Relaxed structures from a DFT study of SiCH3 adsorbed on Co/Si-terminated CoSi(100) precovered with 7.7 O per nm²

They can include metastable forms and reference structures, such as a clean host or a free molecule. Learned potentials proposed many of the starting structures, and made any amorphous part.

A slab (CCo48H3O9Si49), relaxed in rev-vdW-DF2 with the first 48 atoms held:
110
Lattice="12.4992 0 0 -3.1248 9.3744 0 0 0 25" pbc="T T F"
Co 0 2.219 6
Co 6.25 2.219 6
Co 3.125 5.344 6
Co 9.374 5.344 6
Co 0 8.469 6
Co 6.25 8.469 6
Si 0.983 0 6.055
Si 7.232 0 6.055
Si 4.107 3.125 6.055
Si 10.357 3.125 6.055
Si 0.983 6.25 6.055
Si 7.232 6.25 6.055
Si 4.687 0.58 6.874
Si 10.937 0.58 6.874
Co 2.468 1.562 6.929
Co 8.718 1.562 6.929
Si 1.562 3.704 6.874
Si 7.812 3.704 6.874
Co -0.657 4.687 6.929
Co 5.593 4.687 6.929
Si -1.562 6.829 6.874
Si 4.687 6.829 6.874
Co 2.468 7.812 6.929
Co 8.718 7.812 6.929
Co 4.687 2.468 8.21
Co 10.937 2.468 8.21
Co 1.562 5.593 8.21
Co 7.812 5.593 8.21
Co -1.562 8.718 8.21
Co 4.687 8.718 8.21
Si 0.58 1.562 8.264
Si 6.829 1.562 8.264
Si 3.704 4.687 8.264
Si 9.954 4.687 8.264
Si 0.58 7.812 8.264
Si 6.829 7.812 8.264
Co 5.344 0 9.139
Co 11.594 0 9.139
Si 3.125 0.983 9.084
Si 9.374 0.983 9.084
Co 2.219 3.125 9.139
Co 8.469 3.125 9.139
Si 0 4.107 9.084
Si 6.25 4.107 9.084
Co -0.906 6.25 9.139
Co 5.344 6.25 9.139
Si 3.125 7.232 9.084
Si 9.374 7.232 9.084
Si 0.98 0.012 10.434
Co -0.016 2.235 10.405
Co 6.281 2.224 10.426
Co 9.375 5.348 10.401
Co 0.03 8.468 10.394
Co 6.248 8.482 10.363
Si 4.137 3.106 10.455
Si 10.334 3.107 10.531
Co 3.135 5.359 10.454
Si 0.981 6.248 10.472
Si 7.231 6.317 10.53
Si 4.103 9.369 10.519
Si 4.7 0.597 11.326
Co 2.534 1.552 11.265
Si 1.548 3.673 11.299
Si 7.83 3.729 11.29
Co 5.605 4.666 11.315
Si -1.573 6.806 11.267
Si 4.763 6.811 11.34
Co 8.735 7.839 11.29
Si 10.869 0.498 11.368
Co -0.721 4.659 11.383
Co 2.444 7.805 11.424
Co 8.72 1.515 11.466
Co 1.447 5.525 12.529
Co -1.572 8.727 12.503
Si 0.701 1.625 12.623
Co 11.045 2.455 12.643
Co 7.89 5.713 12.619
Co 4.579 8.616 12.604
Co 4.835 2.543 12.68
Si 3.654 4.605 12.683
Si 0.56 7.798 12.69
Si 6.868 1.466 12.95
Si 9.985 4.739 12.975
Co 8.392 3.286 13.432
Si 6.37 4.101 13.441
Co -0.954 6.406 13.443
Co 11.784 0.242 13.467
Si 2.96 0.764 13.451
Co 5.419 6.026 13.484
Si 9.439 7.276 13.457
Co 5.137 0.159 13.611
Co 2.337 2.935 13.569
Si 9.301 1.013 13.67
Si -0.06 4.122 13.722
Si 3.095 7.305 13.672
O 6.057 8.759 14.002
O 3.519 5.685 14.075
Si 6.979 7.358 14.317
O 10.698 1.523 14.394
O 7.917 1.669 14.428
O -1.479 4.777 14.456
O 8.484 7.994 14.749
Si 4.328 2.062 14.774
O 1.052 3.582 14.79
O 2.32 8.072 14.865
O 6.02 6.498 15.274
C 4.755 2.54 16.524
H 5.809 2.293 16.721
H 4.594 3.621 16.656
H 4.115 1.988 17.227

A slab (CCo48H3O9Si49), relaxed in rev-vdW-DF2 with the first 48 atoms held:
110
Lattice="12.4992 0 0 -3.1248 9.3744 0 0 0 25" pbc="T T F"
Co 0 2.219 6
Co 6.25 2.219 6
Co 3.125 5.344 6
Co 9.374 5.344 6
Co 0 8.469 6
Co 6.25 8.469 6
Si 0.983 0 6.055
Si 7.232 0 6.055
Si 4.107 3.125 6.055
Si 10.357 3.125 6.055
Si 0.983 6.25 6.055
Si 7.232 6.25 6.055
Si 4.687 0.58 6.874
Si 10.937 0.58 6.874
Co 2.468 1.562 6.929
Co 8.718 1.562 6.929
Si 1.562 3.704 6.874
Si 7.812 3.704 6.874
Co -0.657 4.687 6.929
Co 5.593 4.687 6.929
Si -1.562 6.829 6.874
Si 4.687 6.829 6.874
Co 2.468 7.812 6.929
Co 8.718 7.812 6.929
Co 4.687 2.468 8.21
Co 10.937 2.468 8.21
Co 1.562 5.593 8.21
Co 7.812 5.593 8.21
Co -1.562 8.718 8.21
Co 4.687 8.718 8.21
Si 0.58 1.562 8.264
Si 6.829 1.562 8.264
Si 3.704 4.687 8.264
Si 9.954 4.687 8.264
Si 0.58 7.812 8.264
Si 6.829 7.812 8.264
Co 5.344 0 9.139
Co 11.594 0 9.139
Si 3.125 0.983 9.084
Si 9.374 0.983 9.084
Co 2.219 3.125 9.139
Co 8.469 3.125 9.139
Si 0 4.107 9.084
Si 6.25 4.107 9.084
Co -0.906 6.25 9.139
Co 5.344 6.25 9.139
Si 3.125 7.232 9.084
Si 9.374 7.232 9.084
Si 0.98 0.012 10.435
Co -0.016 2.235 10.405
Co 6.281 2.224 10.426
Co 9.375 5.348 10.401
Co 0.03 8.469 10.394
Co 6.248 8.482 10.363
Si 4.136 3.106 10.455
Si 10.334 3.107 10.531
Co 3.135 5.36 10.454
Si 0.98 6.248 10.472
Si 7.231 6.317 10.53
Si 4.103 9.369 10.52
Si 4.699 0.597 11.327
Co 2.534 1.552 11.265
Si 1.548 3.673 11.299
Si 7.83 3.729 11.29
Co 5.605 4.667 11.315
Si -1.573 6.807 11.267
Si 4.763 6.811 11.341
Co 8.735 7.84 11.29
Si 10.869 0.498 11.368
Co -0.721 4.659 11.383
Co 2.444 7.805 11.424
Co 8.72 1.515 11.466
Co 1.447 5.526 12.529
Co -1.572 8.727 12.503
Si 0.701 1.625 12.623
Co 11.044 2.455 12.643
Co 7.89 5.713 12.619
Co 4.578 8.616 12.604
Co 4.834 2.544 12.68
Si 3.653 4.606 12.683
Si 0.56 7.798 12.691
Si 6.868 1.467 12.95
Si 9.985 4.739 12.974
Co 8.392 3.286 13.431
Si 6.37 4.101 13.44
Co -0.954 6.406 13.443
Co 11.784 0.241 13.467
Si 2.96 0.765 13.452
Co 5.419 6.026 13.485
Si 9.439 7.276 13.457
Co 5.136 0.161 13.613
Co 2.336 2.935 13.568
Si 9.301 1.013 13.67
Si -0.06 4.122 13.722
Si 3.095 7.306 13.672
O 6.056 8.759 14.003
O 3.519 5.685 14.075
Si 6.978 7.357 14.318
O 10.697 1.523 14.394
O 7.917 1.67 14.427
O -1.48 4.777 14.456
O 8.483 7.993 14.749
Si 4.326 2.067 14.774
O 1.052 3.584 14.789
O 2.32 8.072 14.866
O 6.019 6.497 15.275
C 4.755 2.555 16.52
H 4.625 3.643 16.634
H 5.8 2.28 16.729
H 4.093 2.035 17.226

A slab (CCo48H3O9Si49), relaxed in rev-vdW-DF2 with the first 48 atoms held:
110
Lattice="12.4992 0 0 -3.1248 9.3744 0 0 0 25" pbc="T T F"
Co 0 2.219 6
Co 6.25 2.219 6
Co 3.125 5.344 6
Co 9.374 5.344 6
Co 0 8.469 6
Co 6.25 8.469 6
Si 0.983 0 6.055
Si 7.232 0 6.055
Si 4.107 3.125 6.055
Si 10.357 3.125 6.055
Si 0.983 6.25 6.055
Si 7.232 6.25 6.055
Si 4.687 0.58 6.874
Si 10.937 0.58 6.874
Co 2.468 1.562 6.929
Co 8.718 1.562 6.929
Si 1.562 3.704 6.874
Si 7.812 3.704 6.874
Co -0.657 4.687 6.929
Co 5.593 4.687 6.929
Si -1.562 6.829 6.874
Si 4.687 6.829 6.874
Co 2.468 7.812 6.929
Co 8.718 7.812 6.929
Co 4.687 2.468 8.21
Co 10.937 2.468 8.21
Co 1.562 5.593 8.21
Co 7.812 5.593 8.21
Co -1.562 8.718 8.21
Co 4.687 8.718 8.21
Si 0.58 1.562 8.264
Si 6.829 1.562 8.264
Si 3.704 4.687 8.264
Si 9.954 4.687 8.264
Si 0.58 7.812 8.264
Si 6.829 7.812 8.264
Co 5.344 0 9.139
Co 11.594 0 9.139
Si 3.125 0.983 9.084
Si 9.374 0.983 9.084
Co 2.219 3.125 9.139
Co 8.469 3.125 9.139
Si 0 4.107 9.084
Si 6.25 4.107 9.084
Co -0.906 6.25 9.139
Co 5.344 6.25 9.139
Si 3.125 7.232 9.084
Si 9.374 7.232 9.084
Si 0.971 0.036 10.448
Co -0.018 2.238 10.403
Co 6.282 2.207 10.416
Co 3.139 5.358 10.44
Co 9.386 5.356 10.402
Co 0.023 8.479 10.387
Co 6.25 8.505 10.392
Si 4.117 3.105 10.462
Si 10.341 3.114 10.528
Si 0.977 6.246 10.492
Si 7.246 6.293 10.489
Si 4.109 9.372 10.535
Si 4.702 0.562 11.292
Si 10.877 0.572 11.349
Co 2.474 1.581 11.314
Si 1.526 3.715 11.274
Si 7.81 3.724 11.291
Co 5.602 4.669 11.284
Si -1.582 6.831 11.259
Si 4.764 6.812 11.302
Co -0.698 4.665 11.386
Co 2.465 7.783 11.372
Co 8.646 7.859 11.4
Co 8.708 1.56 11.52
Co -1.519 8.766 12.482
Co 4.682 2.422 12.613
Co 1.522 5.586 12.621
Co 8.016 5.672 12.614
Co 4.559 8.55 12.626
Co 11.073 2.47 12.709
Si 3.745 4.714 12.744
Si 0.557 7.864 12.667
Si 0.786 1.602 12.85
Si 10.001 4.693 12.928
Si 6.79 1.443 12.952
Si 7.1 7.732 13.309
Co 2.27 3.261 13.415
Si 6.117 3.91 13.351
Co -0.96 6.446 13.419
Co 11.724 0.258 13.482
Si 3.15 0.95 13.548
Co 8.252 3.365 13.522
Co 5.649 6.099 13.534
Si 9.562 7.354 13.51
Co 5.165 0.015 13.582
Si -0.168 4.144 13.611
Si 9.193 1.071 13.723
Si 3.039 7.149 13.669
O 5.954 8.792 14.061
O 3.894 5.757 14.225
O 10.615 1.536 14.418
O 1.805 1.617 14.413
O 1.224 4.49 14.423
O 7.812 1.697 14.483
O -1.494 4.841 14.45
O 8.352 8.005 14.567
Si 7.428 5.229 14.731
O 2.256 7.974 14.832
C 7.968 5.457 16.505
H 9.061 5.348 16.566
H 7.671 6.45 16.869
H 7.495 4.681 17.124

A slab (CCo48H3O9Si49), relaxed in rev-vdW-DF2 with the first 48 atoms held:
110
Lattice="12.4992 0 0 -3.1248 9.3744 0 0 0 25" pbc="T T F"
Co 0 2.219 6
Co 6.25 2.219 6
Co 3.125 5.344 6
Co 9.374 5.344 6
Co 0 8.469 6
Co 6.25 8.469 6
Si 0.983 0 6.055
Si 7.232 0 6.055
Si 4.107 3.125 6.055
Si 10.357 3.125 6.055
Si 0.983 6.25 6.055
Si 7.232 6.25 6.055
Si 4.687 0.58 6.874
Si 10.937 0.58 6.874
Co 2.468 1.562 6.929
Co 8.718 1.562 6.929
Si 1.562 3.704 6.874
Si 7.812 3.704 6.874
Co -0.657 4.687 6.929
Co 5.593 4.687 6.929
Si -1.562 6.829 6.874
Si 4.687 6.829 6.874
Co 2.468 7.812 6.929
Co 8.718 7.812 6.929
Co 4.687 2.468 8.21
Co 10.937 2.468 8.21
Co 1.562 5.593 8.21
Co 7.812 5.593 8.21
Co -1.562 8.718 8.21
Co 4.687 8.718 8.21
Si 0.58 1.562 8.264
Si 6.829 1.562 8.264
Si 3.704 4.687 8.264
Si 9.954 4.687 8.264
Si 0.58 7.812 8.264
Si 6.829 7.812 8.264
Co 5.344 0 9.139
Co 11.594 0 9.139
Si 3.125 0.983 9.084
Si 9.374 0.983 9.084
Co 2.219 3.125 9.139
Co 8.469 3.125 9.139
Si 0 4.107 9.084
Si 6.25 4.107 9.084
Co -0.906 6.25 9.139
Co 5.344 6.25 9.139
Si 3.125 7.232 9.084
Si 9.374 7.232 9.084
Co -0.032 2.207 10.414
Co 6.279 2.22 10.422
Si 4.131 3.098 10.446
Co 3.16 5.368 10.437
Si 0.997 6.261 10.422
Co 0.025 8.471 10.402
Co 6.263 8.499 10.377
Si 7.235 0.003 10.521
Si 10.337 3.074 10.541
Co 9.378 5.35 10.451
Si 7.233 6.336 10.468
Si -2.149 9.364 10.464
Si 4.695 0.598 11.325
Co 2.52 1.542 11.282
Si 1.549 3.663 11.284
Si 7.807 3.734 11.292
Co -0.694 4.629 11.337
Co 5.573 4.66 11.304
Si -1.521 6.79 11.28
Si 4.79 6.816 11.347
Co 8.743 7.839 11.31
Si 10.886 0.533 11.399
Co 2.446 7.815 11.401
Co 8.74 1.518 11.482
Co 1.509 5.553 12.436
Co 7.736 5.765 12.538
Si 0.682 1.64 12.624
Co -1.595 8.644 12.563
Co 4.561 8.624 12.608
Co 4.817 2.529 12.669
Si 3.646 4.59 12.683
Si 0.59 7.812 12.695
Co 11.033 2.62 12.799
Si 9.9 4.73 12.814
Si 6.863 1.481 12.953
Co 8.379 3.281 13.428
Si 6.351 4.076 13.416
Co -0.699 6.237 13.421
Co 11.79 0.269 13.482
Si 2.916 0.729 13.481
Co 5.406 6.004 13.493
Si 9.344 7.271 13.509
Co 5.127 0.168 13.615
Co 2.327 2.915 13.57
Si 3.086 7.29 13.642
Si 9.284 1.025 13.69
Si 0.123 4.123 13.679
O 6.014 8.775 14.029
O 3.518 5.678 14.072
O 10.091 5.855 14.195
Si 6.915 7.375 14.338
O 10.683 1.515 14.424
O 7.892 1.665 14.448
Si 4.279 2.078 14.765
O 2.221 8.022 14.805
O 8.421 7.979 14.793
O 1.128 3.602 14.869
O 5.958 6.498 15.281
C 4.731 2.56 16.507
H 4.6 3.648 16.623
H 5.778 2.288 16.705
H 4.077 2.039 17.22

A slab (Co48O9Si48), relaxed in rev-vdW-DF2 with the first 48 atoms held:
105
Lattice="12.4992 0 0 -3.1248 9.3744 0 0 0 25" pbc="T T F"
Co 0 2.219 6
Co 6.25 2.219 6
Co 3.125 5.344 6
Co 9.374 5.344 6
Co 0 8.469 6
Co 6.25 8.469 6
Si 0.983 0 6.055
Si 7.232 0 6.055
Si 4.107 3.125 6.055
Si 10.357 3.125 6.055
Si 0.983 6.25 6.055
Si 7.232 6.25 6.055
Si 4.687 0.58 6.874
Si 10.937 0.58 6.874
Co 2.468 1.562 6.929
Co 8.718 1.562 6.929
Si 1.562 3.704 6.874
Si 7.812 3.704 6.874
Co -0.657 4.687 6.929
Co 5.593 4.687 6.929
Si -1.562 6.829 6.874
Si 4.687 6.829 6.874
Co 2.468 7.812 6.929
Co 8.718 7.812 6.929
Co 4.687 2.468 8.21
Co 10.937 2.468 8.21
Co 1.562 5.593 8.21
Co 7.812 5.593 8.21
Co -1.562 8.718 8.21
Co 4.687 8.718 8.21
Si 0.58 1.562 8.264
Si 6.829 1.562 8.264
Si 3.704 4.687 8.264
Si 9.954 4.687 8.264
Si 0.58 7.812 8.264
Si 6.829 7.812 8.264
Co 5.344 0 9.139
Co 11.594 0 9.139
Si 3.125 0.983 9.084
Si 9.374 0.983 9.084
Co 2.219 3.125 9.139
Co 8.469 3.125 9.139
Si 0 4.107 9.084
Si 6.25 4.107 9.084
Co -0.906 6.25 9.139
Co 5.344 6.25 9.139
Si 3.125 7.232 9.084
Si 9.374 7.232 9.084
Co -0.01 2.24 10.41
Co 6.288 2.217 10.413
Co 9.375 5.357 10.41
Co 0.027 8.467 10.397
Co 6.251 8.481 10.362
Si 0.987 0.014 10.45
Si 4.141 3.1 10.452
Si 10.332 3.112 10.528
Co 3.143 5.344 10.456
Si 0.979 6.249 10.466
Si 7.234 6.322 10.527
Si 4.106 9.36 10.521
Si 4.701 0.573 11.305
Co 2.53 1.567 11.252
Si 1.541 3.688 11.305
Si 7.82 3.728 11.293
Co 5.605 4.657 11.314
Si -1.574 6.845 11.272
Si 4.773 6.795 11.342
Co 8.742 7.853 11.294
Si 10.864 0.504 11.367
Co -0.734 4.673 11.386
Co 2.458 7.788 11.39
Co 8.702 1.514 11.466
Co 1.438 5.562 12.518
Co -1.512 8.8 12.544
Si 0.709 1.611 12.625
Co 4.754 2.466 12.623
Co 11.025 2.453 12.634
Co 7.861 5.713 12.616
Co 4.582 8.59 12.601
Si 3.667 4.548 12.696
Si 0.559 7.83 12.697
Si 6.818 1.482 12.946
Si 9.941 4.763 12.95
Co 8.372 3.28 13.431
Si 6.31 4.027 13.44
Co -0.974 6.436 13.433
Si 9.439 7.311 13.448
Co 11.774 0.254 13.476
Si 3.156 0.968 13.492
Co 2.209 3.007 13.538
Co 5.443 5.999 13.488
Co 5.19 0.043 13.56
Si 3.095 7.202 13.614
Si 9.271 1.008 13.663
Si -0.136 4.149 13.679
O 6.044 8.755 13.999
O 3.56 5.619 14.087
Si 6.973 7.362 14.32
O 10.667 1.531 14.38
O 7.881 1.651 14.412
O -1.536 4.81 14.433
O 0.998 3.647 14.746
O 8.475 8.008 14.744
O 2.306 8.008 14.786
O 6.016 6.495 15.268
